Cs2SnH6 (Fm-3m)

This crystal was modelled from K2SiH6 (Fm-3m; itself a constructed crystal) by replacing Si by Sn, then replacing K by Cs.

How was it computed?
The geometry is from r2SCAN (our DFT code, 500 eV cutoff) under symmetry constraints. Single-point runs followed with the hybrid HSE06 (VASP) and LDA+SOC (GPAW). Values from PBEsol (our DFT code) follow a separate relaxation.

Computing times, on virtual CPUs of a shared Intel Xeon server
Method | k-points | One run
r2SCAN (our DFT code) | 7×7×7 | 56 s on 1 CPU
r2SCAN (VASP) | 7×7×7 | not given
PBEsol (our DFT code) | 7×7×7 | 32 s on 1 CPU
LDA+SOC (GPAW) | 7×7×7 | not given
MGGAC (VASP) | 7×7×7 | not given
r2SCAN+SOC (our DFT code) | 7×7×7 | 97 s on 1 CPU
HSE06 (VASP) | 6×6×6 | not given
DD-r2SCANH (our DFT code) | 4×4×4 | 84 s on 2 CPUs
One run is the wall time to compute the 9-atom cell from scratch, at fixed geometry with those k-points, plus any analysis of its bands, orbitals and charges, which differs between methods. HSE06 (VASP) takes its exact exchange from every second k-point along each axis. One run of DD-r2SCANH (our DFT code) leaves out the run for its permittivity.

What does the calculation predict?
Property | Method and value
Band gap (eV) | r2SCAN gives 2.22, HSE06 gives 2.77, PBEsol gives 1.60, LDA+SOC gives 1.37
Formation energy (eV/atom) | r2SCAN gives −0.107, PBEsol gives −0.083
Volume per atom (Å³) | r2SCAN gives 19.88, PBEsol gives 18.58
Bulk modulus (GPa) | PBEsol gives 15
Harmonic-mean electron mass (m_e) | r2SCAN gives 0.425, PBEsol gives 0.408
Harmonic-mean hole mass (m_e) | r2SCAN gives 1.47, PBEsol gives 1.20
Shear modulus (GPa) | PBEsol gives 7
Debye temperature from elasticity (K) | PBEsol gives 173

In r2SCAN the gap is indirect; the valence edge is mainly H s. The hybrid DD-r2SCANH in our DFT code disagrees on the band gap, giving 4.12 eV.

What is known of its stability?
At 0 K, PBEsol finds no imaginary vibration at the zone centre.

Where are the atoms?
The crystal is cubic (Fm-3m). Its primitive cell in fractional coordinates:
a, b, c = 6.325, 6.325, 6.325 Å; α, β, γ = 60°, 60°, 60°
H 0.7909 0.2091 0.2091
H 0.2091 0.7909 0.7909
H 0.2091 0.7909 0.2091
H 0.7909 0.2091 0.7909
H 0.2091 0.2091 0.7909
H 0.7909 0.7909 0.2091
Sn 0 0 0
Cs 0.25 0.25 0.25
Cs 0.75 0.75 0.75

Sn has 6 H at 1.87 Å.